Relaxed structures: Hf4CP4

In Hf4CP4, every P atom was replaced by As or Sb. Each began in the structure of Hf4CP4, and the atoms and the lattice relaxed within its symmetry.

Hf4CP4 (I4/mmm), relaxed in PBEsol (Quantum ESPRESSO):
{"group": "I4/mmm", "cell": {"a": 4.534, "c": 20.231}, "sites": [["C", "2b", 0, 0, 0.5], ["Hf", "4c", 0, 0.5, 0], ["Hf", "4e", 0, 0, 0.1993], ["P", "4d", 0, 0.5, 0.25], ["P", "4e", 0, 0, 0.0754]]}

Hf4CAs4 (I4/mmm), held on the lattice of Hf4CP4, relaxed in PBEsol (Quantum ESPRESSO):
{"group": "I4/mmm", "cell": {"a": 4.54, "c": 20.165}, "sites": [["As", "4d", 0, 0.5, 0.25], ["As", "4e", 0, 0, 0.0761], ["C", "2b", 0, 0, 0.5], ["Hf", "4c", 0, 0.5, 0], ["Hf", "4e", 0, 0, 0.1986]]}
